Relaxed crystal structures

AgPtPS2 (Cmc21), relaxed in r2SCAN:
{"group": "Cmc2_1", "cell": {"a": 3.687, "b": 17.321, "c": 5.755}, "sites": [["Ag", "4a", 0, 0.0349, 0], ["Pt", "4a", 0, 0.311, 0.0117], ["P", "4a", 0, 0.2682, 0.4057], ["S", "4a", 0, 0.1011, 0.6066], ["S", "4a", 0, 0.3645, 0.6268]]}

Ag3P11 (Cm), relaxed in r2SCAN:
{"group": "Cm", "cell": {"a": 13.049, "b": 7.587, "c": 6.637, "beta": 118.92}, "sites": [["Ag", "2a", 0, 0, 0], ["Ag", "2a", 0.2921, 0, 0.0269], ["Ag", "2a", 0.589, 0, 0.7982], ["P", "2a", 0.0832, 0, 0.7245], ["P", "2a", 0.4917, 0, 0.0485], ["P", "2a", 0.8104, 0, 0.0399], ["P", "4b", 0.0209, 0.2443, 0.5272], ["P", "4b", 0.0802, 0.2713, 0.2622], ["P", "4b", 0.2627, 0.3507, 0.498], ["P", "4b", 0.3333, 0.2775, 0.2676]]}

Pt3P2S8 (P-3m1), relaxed in r2SCAN:
{"group": "P-3m1", "cell": {"a": 7.137, "c": 7.438}, "sites": [["Pt", "3e", 0.5, 0, 0], ["P", "2d", "1/3", "2/3", 0.3237], ["S", "2d", "1/3", "2/3", 0.5794], ["S", "6i", 0.1856, 0.8144, 0.1719]]}
